Relaxed structures from a DFT study of the Si vacancy at the Si core of the basal 90° Shockley partial in SiC (P63mc)

They can include metastable forms and reference structures, such as a clean host or a free molecule. Learned potentials proposed many of the starting structures, and made any amorphous part.

The defect in the dipole's cell (C448Si447, charge -1, net moment 1 μB), relaxed in r2SCAN:
895
Lattice="19.5304 -20.1947 -1.4829 17.7455 20.1947 1.5496 0 0 12.3107" pbc="T T T"
C 7.005 -2.982 -0.081
Si 5.325 -2.256 -0.096
C 19.117 -17.96 -0.008
Si 20.909 -17.341 -0.016
C 15.72 -15.382 0.005
C 20.995 -15.447 0.002
Si 17.485 -14.777 0.007
Si 22.784 -14.827 0.006
C 17.514 -12.888 0.021
C 22.82 -12.923 0.028
Si 15.746 -12.263 0.023
Si 21.048 -12.284 0.028
C 10.431 -10.423 0.018
C 15.74 -10.385 0.035
C 21.053 -10.389 0.042
Si 13.964 -9.776 0.033
Si 19.274 -9.754 0.043
C 8.646 -7.958 0.003
C 13.94 -7.896 0.05
Si 10.418 -7.361 0.036
C 31.774 -5.275 0.045
Si 6.929 -4.857 -0.031
C 33.673 -2.77 0.028
Si 26.392 -12.318 0.05
C 26.398 -10.403 0.055
Si 24.617 -9.754 0.051
C 19.247 -7.859 0.058
C 24.606 -7.842 0.063
C 29.963 -7.824 0.061
Si 15.694 -7.254 0.058
Si 21.019 -7.231 0.062
Si 26.388 -7.189 0.069
C 10.408 -5.51 0.061
C 15.641 -5.371 0.081
C 20.962 -5.341 0.078
C 26.361 -5.279 0.08
Si 12.135 -4.819 0.082
Si 17.39 -4.725 0.082
Si 22.733 -4.699 0.083
Si 28.151 -4.59 0.076
C 12.08 -2.933 0.129
C 17.277 -2.833 0.101
C 22.621 -2.806 0.101
C 28.098 -2.655 0.085
Si 15.483 -2.217 0.116
Si 20.801 -2.191 0.099
Si 26.229 -2.107 0.115
Si 31.881 -2.075 0.053
C 15.262 -0.332 0.142
C 20.6 -0.307 0.113
C 32.181 -0.194 0.069
Si 18.791 0.322 0.112
Si 24.142 0.36 0.12
Si 10.316 -2.409 0.157
C 25.99 -0.231 0.16
Si 13.434 0.28 0.193
C 9.896 -0.576 0.455
C 8.306 -0.562 1.106
Si 7.885 -2.395 1.445
C 2.924 -0.317 1.429
Si 4.753 0.291 1.377
C 4.941 2.182 1.44
Si 6.781 2.765 1.445
Si 18.26 -17.321 1.534
C 23.664 -15.473 1.54
C 18.344 -15.429 1.543
Si 14.846 -14.76 1.544
Si 20.121 -14.806 1.545
Si 7.765 -7.357 1.537
C 7.775 -5.499 1.522
C 4.427 -2.877 1.455
Si 2.701 -2.213 1.464
C 34.885 -0.274 1.542
Si 36.681 0.343 1.533
C 31.649 2.383 1.541
Si 28.261 2.873 1.478
Si 33.4 2.933 1.549
C 6.826 4.673 1.499
C 28.229 4.784 1.496
Si 29.964 5.45 1.549
C 15.792 12.322 1.541
C 21.098 12.281 1.538
Si 17.576 12.94 1.537
Si 22.87 12.881 1.537
Si 12.222 13.003 1.54
C 17.629 14.834 1.519
C 22.902 14.76 1.516
Si 14.06 15.522 1.527
Si 19.421 15.456 1.511
C 19.537 17.353 1.483
Si 17.789 18.005 1.492
C 14.867 -12.877 1.558
C 20.159 -12.908 1.563
C 25.492 -12.95 1.582
Si 13.097 -12.27 1.555
Si 18.392 -12.273 1.564
Si 23.716 -12.299 1.573
C 13.091 -10.402 1.567
C 18.392 -10.385 1.579
C 23.724 -10.396 1.586
Si 11.314 -9.811 1.561
Si 16.616 -9.757 1.579
Si 21.942 -9.756 1.585
Si 27.29 -9.754 1.598
C 11.3 -7.947 1.574
C 16.586 -7.869 1.595
C 21.921 -7.854 1.599
C 27.288 -7.833 1.604
Si 13.051 -7.297 1.59
Si 18.35 -7.239 1.6
Si 23.7 -7.218 1.604
Si 29.072 -7.176 1.603
C 13.015 -5.423 1.617
C 18.291 -5.352 1.618
C 23.654 -5.321 1.618
C 29.074 -5.257 1.605
Si 9.537 -4.921 1.602
Si 14.749 -4.75 1.624
Si 20.051 -4.714 1.619
Si 25.435 -4.662 1.626
Si 30.893 -4.628 1.597
C 19.934 -2.822 1.634
C 30.952 -2.722 1.592
Si 18.129 -2.201 1.64
Si 23.503 -2.17 1.641
Si 34.641 -2.165 1.558
Si 21.473 0.332 1.642
Si 31.38 0.531 1.617
C 10.516 2.084 1.65
C 15.951 2.203 1.641
C 21.285 2.223 1.615
C 26.496 2.343 1.579
Si 12.312 2.77 1.645
Si 17.718 2.837 1.624
Si 23.032 2.86 1.603
C 12.245 4.673 1.603
C 17.627 4.727 1.599
C 22.946 4.746 1.581
Si 8.632 5.286 1.564
Si 14.029 5.334 1.599
Si 19.394 5.362 1.59
Si 24.696 5.401 1.562
C 8.64 7.216 1.559
C 13.997 7.243 1.578
C 19.346 7.256 1.573
C 24.657 7.278 1.558
C 29.962 7.322 1.563
Si 12.208 7.869 1.573
Si 17.565 7.882 1.574
Si 22.883 7.881 1.565
Si 28.189 7.91 1.554
C 12.206 9.783 1.557
C 17.551 9.775 1.558
C 22.862 9.756 1.556
Si 10.428 10.442 1.551
Si 15.775 10.418 1.556
Si 21.093 10.392 1.554
Si 26.401 10.37 1.559
C 9.553 -3.09 1.667
C 14.649 -2.857 1.653
C 25.346 -2.76 1.652
Si 12.866 -2.26 1.677
Si 29.093 -2.041 1.664
C 17.932 -0.316 1.651
C 23.3 -0.287 1.657
Si 16.118 0.31 1.671
Si 26.836 0.504 1.715
C 12.581 -0.376 1.759
Si 10.708 0.185 1.892
Si 29.172 0.281 2.477
Si 7.489 0.204 2.755
C 5.614 -0.362 2.888
Si 6.928 -4.857 3.047
C 7.004 -2.982 2.997
Si 5.324 -2.256 2.982
Si 2.067 0.322 2.981
C 7.689 2.102 2.974
C 2.247 2.214 3
C 29.056 2.336 3.028
Si 4.06 2.825 2.989
Si 5.936 5.329 3.04
Si 22.061 15.42 3.047
C 16.873 17.373 3.035
C 19.114 -17.963 3.07
Si 20.907 -17.343 3.062
C 15.702 -15.412 3.079
C 20.993 -15.449 3.08
Si 17.472 -14.793 3.083
Si 22.783 -14.828 3.084
C 17.507 -12.898 3.098
C 22.82 -12.924 3.107
Si 15.743 -12.267 3.099
Si 21.047 -12.285 3.105
Si 26.392 -12.319 3.128
C 10.43 -10.424 3.094
C 15.74 -10.387 3.113
C 21.053 -10.39 3.121
C 26.398 -10.405 3.134
Si 13.964 -9.776 3.11
Si 19.274 -9.756 3.121
Si 24.616 -9.757 3.129
C 8.646 -7.959 3.081
C 13.939 -7.896 3.127
C 19.247 -7.86 3.136
C 24.604 -7.847 3.141
C 29.968 -7.834 3.142
Si 10.417 -7.361 3.113
Si 15.694 -7.255 3.136
Si 21.019 -7.231 3.14
Si 26.386 -7.198 3.144
C 10.408 -5.511 3.139
C 31.797 -5.311 3.126
C 33.721 -2.8 3.105
Si 31.95 -2.124 3.101
C 32.289 -0.244 3.073
Si 34.052 0.365 3.081
C 23.915 2.246 3.143
C 34.23 2.258 3.083
Si 9.55 2.691 3.141
Si 20.384 2.845 3.15
Si 25.63 2.938 3.116
Si 30.768 2.966 3.074
C 9.534 4.625 3.121
C 14.945 4.712 3.143
C 20.293 4.733 3.129
C 25.577 4.806 3.099
C 30.831 4.841 3.089
Si 11.327 5.297 3.133
Si 16.721 5.355 3.135
Si 22.052 5.371 3.118
Si 27.34 5.417 3.056
C 11.316 7.221 3.113
C 16.677 7.255 3.115
C 22.007 7.259 3.105
C 27.313 7.295 3.082
Si 9.534 7.864 3.099
Si 14.889 7.879 3.114
Si 20.23 7.88 3.108
Si 25.537 7.89 3.094
C 9.537 9.785 3.089
C 14.881 9.78 3.098
C 20.21 9.765 3.095
C 25.517 9.758 3.097
Si 13.102 10.428 3.092
Si 18.439 10.406 3.094
Si 23.743 10.375 3.093
C 13.115 12.344 3.078
C 18.452 12.304 3.078
C 23.738 12.251 3.08
Si 20.229 12.918 3.073
Si 14.907 12.961 3.077
C 20.279 14.808 3.053
C 14.954 14.859 3.061
Si 16.758 15.477 3.056
C 15.641 -5.371 3.158
C 20.962 -5.341 3.155
C 26.359 -5.295 3.156
Si 12.134 -4.819 3.16
Si 17.389 -4.725 3.16
Si 22.732 -4.698 3.158
Si 28.154 -4.628 3.155
C 12.08 -2.933 3.206
C 17.276 -2.833 3.178
C 22.619 -2.805 3.172
C 28.114 -2.731 3.176
Si 10.316 -2.409 3.235
Si 15.482 -2.217 3.193
Si 20.8 -2.191 3.171
Si 26.253 -2.109 3.196
C 15.262 -0.332 3.219
C 20.606 -0.307 3.174
Si 18.793 0.322 3.181
Si 24.153 0.361 3.2
C 13.255 2.172 3.196
C 18.626 2.215 3.163
Si 15.031 2.82 3.175
C 26.006 -0.223 3.264
Si 13.434 0.28 3.27
C 9.896 -0.576 3.533
C 8.306 -0.562 4.184
C 29.651 -0.247 4.342
C 4.426 -2.877 4.535
Si 7.884 -2.395 4.522
Si 2.699 -2.213 4.544
C 2.921 -0.318 4.513
Si 4.752 0.291 4.458
C 4.941 2.181 4.519
Si 6.781 2.765 4.523
Si 28.212 2.981 4.544
Si 18.249 -17.326 4.607
C 23.663 -15.474 4.618
C 18.337 -15.434 4.62
Si 14.842 -14.769 4.617
Si 20.117 -14.809 4.621
C 14.865 -12.884 4.634
C 20.157 -12.91 4.64
Si 13.097 -12.268 4.631
Si 18.389 -12.277 4.64
C 13.091 -10.401 4.645
Si 11.313 -9.813 4.639
Si 7.764 -7.357 4.614
C 7.774 -5.499 4.6
Si 34.652 -2.173 4.639
Si 29.201 -2.082 4.605
C 34.884 -0.28 4.628
Si 36.679 0.34 4.618
Si 31.411 0.381 4.564
C 31.605 2.281 4.601
Si 33.369 2.891 4.615
C 6.826 4.673 4.577
C 28.199 4.85 4.603
Si 8.632 5.285 4.642
Si 24.69 5.416 4.637
Si 29.958 5.453 4.621
C 8.641 7.216 4.637
C 19.348 7.256 4.65
C 24.656 7.289 4.635
C 29.962 7.325 4.641
Si 12.209 7.868 4.65
Si 22.882 7.884 4.641
Si 28.187 7.907 4.629
C 12.209 9.781 4.635
C 17.551 9.775 4.636
C 22.86 9.759 4.634
Si 10.429 10.437 4.629
Si 15.775 10.416 4.634
Si 21.092 10.393 4.631
Si 26.399 10.37 4.636
C 15.791 12.319 4.619
C 21.096 12.282 4.616
Si 17.576 12.938 4.614
Si 22.868 12.882 4.614
Si 12.231 12.984 4.62
C 17.63 14.831 4.597
C 22.901 14.76 4.594
Si 14.08 15.5 4.604
Si 19.422 15.454 4.589
C 19.54 17.352 4.561
Si 17.794 18.002 4.57
C 18.002 19.897 4.555
C 25.492 -12.95 4.66
Si 23.716 -12.299 4.651
C 18.391 -10.388 4.655
C 23.724 -10.396 4.665
Si 16.615 -9.758 4.655
Si 21.942 -9.756 4.663
Si 27.29 -9.755 4.677
C 11.3 -7.949 4.652
C 16.586 -7.869 4.672
C 21.922 -7.854 4.677
C 27.29 -7.833 4.682
Si 13.051 -7.298 4.668
Si 18.349 -7.239 4.677
Si 23.701 -7.217 4.68
Si 29.077 -7.185 4.684
C 13.015 -5.423 4.694
C 18.29 -5.352 4.695
C 23.654 -5.319 4.694
C 29.088 -5.269 4.684
Si 9.537 -4.921 4.679
Si 14.749 -4.75 4.701
Si 20.05 -4.713 4.696
Si 25.435 -4.659 4.695
Si 30.915 -4.666 4.669
C 9.553 -3.09 4.745
C 14.65 -2.857 4.731
C 19.933 -2.821 4.708
C 25.338 -2.759 4.716
C 30.995 -2.775 4.653
Si 18.128 -2.2 4.715
Si 23.492 -2.166 4.711
C 17.934 -0.314 4.723
C 23.264 -0.285 4.718
Si 16.119 0.311 4.745
Si 21.454 0.334 4.709
C 10.517 2.084 4.728
C 15.952 2.204 4.717
C 21.275 2.225 4.69
C 26.46 2.378 4.673
Si 12.312 2.77 4.723
Si 17.719 2.837 4.7
Si 23.02 2.864 4.677
C 12.245 4.673 4.681
C 17.628 4.726 4.676
C 22.943 4.751 4.657
Si 14.03 5.334 4.677
Si 19.396 5.362 4.666
C 13.998 7.242 4.656
Si 17.566 7.882 4.651
Si 12.866 -2.26 4.755
C 12.581 -0.376 4.837
Si 26.68 0.534 4.888
Si 10.708 0.185 4.97
Si 7.489 0.204 5.832
Si 28.847 0.533 5.834
C 5.615 -0.363 5.966
C 19.105 -17.963 6.145
Si 20.903 -17.344 6.138
Si 6.928 -4.857 6.125
C 7.004 -2.982 6.075
Si 5.324 -2.256 6.061
C 32.219 -0.255 6.142
Si 2.06 0.322 6.064
C 7.689 2.102 6.051
C 2.244 2.213 6.079
C 29.033 2.381 6.091
Si 4.058 2.824 6.067
Si 30.78 2.946 6.131
Si 5.935 5.329 6.118
Si 27.318 5.453 6.143
C 20.278 14.809 6.133
C 14.961 14.85 6.145
Si 22.061 15.42 6.125
Si 16.762 15.473 6.136
C 16.88 17.37 6.117
C 15.7 -15.411 6.155
C 20.991 -15.45 6.156
Si 17.472 -14.793 6.16
Si 22.782 -14.829 6.16
C 17.506 -12.898 6.177
C 22.819 -12.924 6.184
Si 15.742 -12.268 6.174
Si 21.046 -12.285 6.182
Si 26.392 -12.319 6.206
C 10.43 -10.422 6.175
C 15.739 -10.388 6.19
C 21.053 -10.39 6.197
C 26.398 -10.404 6.212
Si 13.964 -9.775 6.188
Si 19.274 -9.755 6.197
Si 24.618 -9.753 6.206
C 8.646 -7.958 6.159
C 13.94 -7.896 6.205
C 19.247 -7.86 6.213
C 24.609 -7.839 6.217
C 29.969 -7.835 6.224
Si 10.418 -7.361 6.191
Si 15.694 -7.254 6.213
Si 21.018 -7.231 6.217
Si 26.393 -7.187 6.22
C 10.408 -5.511 6.216
C 15.641 -5.37 6.236
C 20.96 -5.34 6.232
C 26.372 -5.27 6.228
C 31.799 -5.315 6.215
Si 12.135 -4.819 6.237
Si 17.389 -4.724 6.237
Si 22.73 -4.697 6.234
Si 28.168 -4.587 6.205
C 22.612 -2.804 6.245
C 33.715 -2.8 6.185
C 28.154 -2.619 6.183
Si 20.794 -2.188 6.247
Si 31.941 -2.143 6.182
C 20.594 -0.303 6.25
Si 34.015 0.36 6.154
C 18.623 2.215 6.241
C 23.882 2.252 6.225
C 34.214 2.25 6.155
Si 9.55 2.691 6.219
Si 20.38 2.847 6.229
Si 25.587 2.969 6.196
C 9.535 4.625 6.199
C 14.946 4.712 6.22
C 20.293 4.734 6.208
C 25.56 4.829 6.181
C 30.826 4.823 6.157
Si 11.328 5.298 6.211
Si 16.722 5.354 6.212
Si 22.052 5.372 6.197
C 11.316 7.221 6.191
C 16.678 7.254 6.193
C 22.007 7.261 6.184
C 27.304 7.318 6.168
Si 9.535 7.864 6.177
Si 14.891 7.878 6.192
Si 20.23 7.88 6.186
Si 25.53 7.899 6.176
C 9.538 9.783 6.169
C 14.883 9.778 6.177
C 20.209 9.766 6.173
C 25.513 9.764 6.176
Si 13.104 10.423 6.173
Si 18.439 10.407 6.172
Si 23.74 10.378 6.171
C 13.119 12.335 6.163
C 18.451 12.304 6.157
C 23.737 12.253 6.157
Si 20.228 12.919 6.152
Si 14.91 12.955 6.158
C 12.081 -2.933 6.284
C 17.278 -2.831 6.255
Si 10.316 -2.409 6.312
Si 15.483 -2.217 6.27
Si 26.215 -2.091 6.254
C 15.264 -0.331 6.296
Si 13.435 0.28 6.347
Si 18.787 0.323 6.257
Si 24.053 0.36 6.283
C 13.255 2.172 6.273
Si 15.032 2.819 6.253
C 25.829 -0.236 6.351
C 9.897 -0.575 6.61
C 8.307 -0.562 7.261
C 29.595 -0.215 7.473
Si 4.753 0.291 7.535
C 4.426 -2.877 7.613
Si 7.885 -2.395 7.6
Si 2.699 -2.213 7.623
C 2.922 -0.318 7.59
C 4.941 2.181 7.597
Si 6.781 2.765 7.601
Si 28.183 3.012 7.632
C 19.537 17.353 7.643
C 17.988 19.898 7.644
Si 18.252 -17.322 7.684
C 23.663 -15.474 7.695
C 18.34 -15.429 7.697
Si 14.848 -14.761 7.695
Si 20.119 -14.807 7.698
C 14.865 -12.88 7.711
C 20.158 -12.908 7.717
C 25.492 -12.95 7.737
Si 13.097 -12.268 7.707
Si 18.391 -12.272 7.716
Si 23.716 -12.298 7.727
C 13.09 -10.401 7.723
C 18.392 -10.385 7.731
C 23.724 -10.394 7.741
Si 11.314 -9.811 7.718
Si 16.615 -9.757 7.732
Si 21.942 -9.756 7.739
C 11.3 -7.947 7.73
C 16.586 -7.868 7.749
Si 7.765 -7.357 7.692
Si 13.051 -7.297 7.746
C 7.775 -5.499 7.678
Si 30.903 -4.645 7.749
C 30.968 -2.747 7.735
Si 34.624 -2.166 7.728
Si 29.175 -2.062 7.685
C 34.819 -0.271 7.723
Si 36.649 0.343 7.702
Si 31.364 0.404 7.657
C 31.599 2.288 7.673
C 26.431 2.402 7.732
Si 33.368 2.894 7.69
C 6.826 4.673 7.655
C 22.939 4.753 7.741
C 28.195 4.863 7.677
Si 8.632 5.285 7.72
Si 19.395 5.362 7.746
Si 24.686 5.414 7.729
Si 29.961 5.453 7.694
C 8.64 7.216 7.715
C 13.998 7.242 7.734
C 19.348 7.256 7.728
C 24.655 7.288 7.721
C 29.962 7.324 7.715
Si 12.21 7.868 7.729
Si 17.566 7.882 7.729
Si 22.881 7.884 7.722
Si 28.186 7.911 7.711
C 12.209 9.781 7.715
C 17.551 9.775 7.715
C 22.859 9.759 7.712
Si 10.429 10.436 7.709
Si 15.775 10.416 7.714
Si 21.091 10.393 7.71
Si 26.399 10.371 7.715
C 15.79 12.32 7.702
C 21.096 12.282 7.694
Si 17.575 12.939 7.695
Si 22.868 12.882 7.692
Si 12.233 12.981 7.704
C 17.629 14.833 7.681
C 22.901 14.761 7.672
Si 14.081 15.497 7.684
Si 19.421 15.455 7.669
Si 17.788 18.002 7.654
Si 27.29 -9.751 7.754
C 21.922 -7.854 7.753
C 27.289 -7.826 7.759
Si 18.35 -7.238 7.754
Si 23.7 -7.216 7.757
Si 29.071 -7.171 7.756
C 13.015 -5.422 7.772
C 18.291 -5.351 7.772
C 23.652 -5.32 7.769
C 29.076 -5.241 7.751
Si 9.538 -4.921 7.757
Si 14.749 -4.749 7.779
Si 20.051 -4.712 7.774
Si 25.43 -4.66 7.769
C 9.553 -3.09 7.822
C 14.651 -2.856 7.808
C 19.934 -2.819 7.788
C 25.322 -2.768 7.778
Si 12.867 -2.259 7.832
Si 18.129 -2.199 7.795
Si 23.475 -2.164 7.786
C 17.934 -0.313 7.804
C 23.21 -0.285 7.812
Si 16.119 0.311 7.825
Si 21.426 0.334 7.797
C 10.517 2.084 7.805
C 15.951 2.204 7.795
C 21.266 2.226 7.774
Si 12.313 2.77 7.801
Si 17.718 2.837 7.78
Si 23.01 2.868 7.765
C 12.245 4.673 7.759
C 17.628 4.726 7.754
Si 14.03 5.334 7.755
C 12.582 -0.376 7.914
Si 26.568 0.546 7.903
Si 10.709 0.185 8.047
Si 7.49 0.204 8.909
Si 28.683 0.567 8.873
C 5.616 -0.363 9.043
Si 5.325 -2.256 9.138
Si 2.058 0.323 9.138
C 7.689 2.102 9.129
C 29.039 2.379 9.143
Si 4.057 2.824 9.144
C 19.107 -17.959 9.223
Si 20.904 -17.342 9.215
C 15.724 -15.374 9.235
C 20.992 -15.447 9.234
Si 17.487 -14.773 9.239
Si 22.782 -14.828 9.238
C 8.646 -7.958 9.237
Si 6.929 -4.857 9.203
C 7.005 -2.982 9.152
C 28.1 -2.628 9.244
C 2.242 2.214 9.155
C 34.215 2.266 9.234
Si 30.794 2.959 9.211
C 30.827 4.831 9.231
Si 5.935 5.329 9.195
Si 27.324 5.44 9.235
C 9.537 9.785 9.247
Si 23.742 10.377 9.249
C 13.116 12.344 9.249
C 18.452 12.304 9.236
C 23.738 12.253 9.235
Si 20.229 12.919 9.23
Si 14.907 12.962 9.242
C 20.279 14.809 9.211
C 14.953 14.861 9.233
Si 22.061 15.42 9.203
Si 16.756 15.479 9.218
C 16.861 17.379 9.201
C 17.515 -12.885 9.255
C 22.82 -12.923 9.261
Si 15.746 -12.264 9.253
Si 21.047 -12.284 9.259
Si 26.392 -12.317 9.283
C 10.431 -10.423 9.253
C 15.74 -10.385 9.267
C 21.053 -10.389 9.275
C 26.398 -10.401 9.289
Si 13.964 -9.775 9.266
Si 19.274 -9.754 9.274
Si 24.617 -9.753 9.284
C 13.94 -7.896 9.283
C 19.247 -7.859 9.29
C 24.607 -7.839 9.295
C 29.963 -7.821 9.299
Si 10.418 -7.361 9.269
Si 15.694 -7.254 9.291
Si 21.019 -7.23 9.294
Si 26.389 -7.185 9.299
C 10.408 -5.51 9.294
C 15.641 -5.37 9.313
C 20.962 -5.34 9.31
C 26.362 -5.272 9.306
C 31.777 -5.277 9.303
Si 12.135 -4.819 9.315
Si 17.39 -4.724 9.315
Si 22.732 -4.697 9.314
Si 28.149 -4.582 9.282
C 17.278 -2.831 9.334
C 22.617 -2.804 9.33
C 33.666 -2.767 9.274
Si 15.483 -2.216 9.349
Si 20.796 -2.188 9.33
Si 26.182 -2.102 9.31
Si 31.872 -2.087 9.292
C 20.59 -0.304 9.344
C 32.065 -0.19 9.305
Si 18.785 0.323 9.344
Si 33.953 0.386 9.266
C 18.621 2.215 9.322
C 23.89 2.249 9.309
Si 9.55 2.691 9.297
Si 15.032 2.819 9.331
Si 20.377 2.847 9.312
Si 25.607 2.941 9.292
C 9.535 4.625 9.277
C 14.946 4.712 9.299
C 20.291 4.734 9.289
C 25.568 4.809 9.273
Si 11.327 5.298 9.289
Si 16.721 5.355 9.291
Si 22.049 5.373 9.28
C 11.316 7.221 9.269
C 16.677 7.255 9.271
C 22.005 7.261 9.264
C 27.308 7.308 9.251
Si 9.534 7.865 9.255
Si 14.89 7.879 9.27
Si 20.229 7.88 9.265
Si 25.532 7.897 9.258
C 14.882 9.78 9.256
C 20.209 9.766 9.252
C 25.515 9.762 9.255
Si 13.102 10.428 9.255
Si 18.439 10.407 9.251
C 12.081 -2.933 9.362
Si 10.317 -2.409 9.39
C 15.265 -0.331 9.375
C 25.796 -0.25 9.399
Si 13.435 0.28 9.426
Si 24.039 0.355 9.36
C 13.255 2.172 9.351
C 9.897 -0.576 9.688
C 8.307 -0.562 10.339
Si 4.753 0.291 10.61
C 4.426 -2.877 10.689
Si 7.885 -2.395 10.677
Si 2.7 -2.212 10.698
C 2.923 -0.317 10.663
C 28.57 -0.084 10.7
C 4.941 2.181 10.673
Si 6.781 2.765 10.678
Si 28.229 2.965 10.715
C 6.826 4.673 10.732
C 22.902 14.76 10.749
Si 19.42 15.456 10.746
C 19.534 17.355 10.719
Si 17.784 18.005 10.731
C 17.983 19.9 10.714
Si 18.26 -17.318 10.768
C 23.664 -15.473 10.773
C 18.346 -15.424 10.776
Si 20.123 -14.805 10.778
Si 14.857 -14.75 10.777
C 14.868 -12.872 10.79
C 20.161 -12.906 10.795
C 25.492 -12.949 10.815
Si 13.097 -12.27 10.788
Si 18.394 -12.268 10.796
Si 23.716 -12.298 10.805
C 13.09 -10.402 10.8
C 18.393 -10.382 10.811
C 23.724 -10.394 10.819
Si 11.314 -9.81 10.795
Si 16.616 -9.756 10.811
Si 21.942 -9.755 10.817
Si 27.289 -9.749 10.831
C 11.3 -7.947 10.807
C 16.586 -7.868 10.827
C 21.922 -7.853 10.831
C 27.286 -7.824 10.837
Si 7.765 -7.357 10.77
Si 13.051 -7.297 10.823
Si 18.35 -7.238 10.832
Si 23.7 -7.216 10.836
Si 29.067 -7.163 10.835
C 7.775 -5.499 10.755
C 13.015 -5.422 10.85
C 23.654 -5.32 10.85
C 29.058 -5.231 10.831
Si 9.538 -4.921 10.835
Si 30.856 -4.588 10.832
C 30.856 -2.623 10.827
Si 34.62 -2.157 10.802
Si 28.945 -1.989 10.824
C 34.827 -0.264 10.788
Si 36.652 0.346 10.771
C 26.512 2.302 10.809
C 31.675 2.408 10.765
Si 23.018 2.864 10.845
Si 33.417 2.946 10.776
C 12.245 4.673 10.836
C 17.627 4.727 10.833
C 22.941 4.75 10.82
C 28.21 4.828 10.764
Si 8.632 5.286 10.798
Si 14.029 5.334 10.833
Si 19.394 5.362 10.825
Si 24.689 5.409 10.809
Si 29.965 5.452 10.774
C 8.64 7.217 10.793
C 13.997 7.243 10.812
C 19.347 7.256 10.807
C 24.655 7.284 10.798
C 29.963 7.322 10.792
Si 12.208 7.869 10.806
Si 17.565 7.882 10.807
Si 22.881 7.883 10.801
Si 28.188 7.91 10.792
C 12.206 9.784 10.793
C 17.551 9.775 10.792
C 22.861 9.758 10.79
Si 10.427 10.443 10.786
Si 15.775 10.418 10.792
Si 21.092 10.393 10.787
Si 26.4 10.371 10.793
C 15.791 12.322 10.78
C 21.097 12.281 10.772
Si 17.576 12.941 10.773
Si 22.869 12.882 10.77
Si 12.224 13.001 10.787
C 17.628 14.835 10.757
Si 14.06 15.521 10.767
C 18.291 -5.351 10.85
Si 14.749 -4.749 10.857
Si 20.051 -4.713 10.853
Si 25.434 -4.658 10.856
C 9.553 -3.09 10.9
C 14.65 -2.856 10.886
C 19.935 -2.82 10.869
C 25.339 -2.76 10.874
Si 12.867 -2.259 10.91
Si 18.13 -2.2 10.874
Si 23.488 -2.166 10.873
C 17.933 -0.314 10.887
C 23.243 -0.288 10.909
Si 16.118 0.31 10.905
Si 21.444 0.332 10.887
Si 26.717 0.418 10.887
Si 31.344 0.598 10.922
C 10.517 2.084 10.883
C 15.951 2.204 10.874
C 21.273 2.224 10.854
Si 12.312 2.77 10.878
Si 17.717 2.837 10.859
C 12.582 -0.376 10.992
Si 10.708 0.185 11.125
C 29.514 0.784 11.49
Si 7.49 0.204 11.987
C 5.615 -0.362 12.12
C 29.157 2.182 12.132
Si 2.064 0.324 12.21
C 7.689 2.102 12.206
C 2.245 2.215 12.231
Si 4.059 2.825 12.221
Si 34.003 0.383 12.344
C 34.228 2.272 12.32
Si 30.831 3.004 12.301
C 25.581 4.79 12.333
C 30.832 4.856 12.318
Si 5.935 5.33 12.273
Si 27.335 5.425 12.31
C 11.315 7.221 12.346
C 16.676 7.255 12.349
C 22.005 7.259 12.341
C 27.311 7.299 12.326
Si 9.534 7.866 12.332
Si 14.889 7.879 12.347
Si 20.229 7.88 12.342
Si 25.536 7.893 12.333
C 9.536 9.787 12.323
C 14.881 9.781 12.332
C 20.21 9.765 12.329
C 25.517 9.759 12.332
Si 13.101 10.43 12.329
Si 18.439 10.407 12.328
Si 23.743 10.375 12.327
C 13.115 12.346 12.32
C 18.453 12.304 12.312
C 23.738 12.252 12.313
Si 20.23 12.919 12.307
Si 14.906 12.966 12.315
C 20.28 14.809 12.287
C 14.949 14.867 12.302
Si 22.062 15.42 12.28
Si 16.753 15.482 12.293
C 16.858 17.382 12.274
C 13.254 2.172 12.429
C 18.625 2.214 12.4
C 23.917 2.245 12.376
Si 9.55 2.691 12.374
Si 15.031 2.82 12.409
Si 20.382 2.845 12.389
Si 25.642 2.915 12.353
C 9.534 4.625 12.354
C 14.945 4.712 12.376
C 20.292 4.733 12.366
Si 11.327 5.298 12.366
Si 16.72 5.355 12.368
Si 22.051 5.371 12.356
C 17.994 19.9 13.781
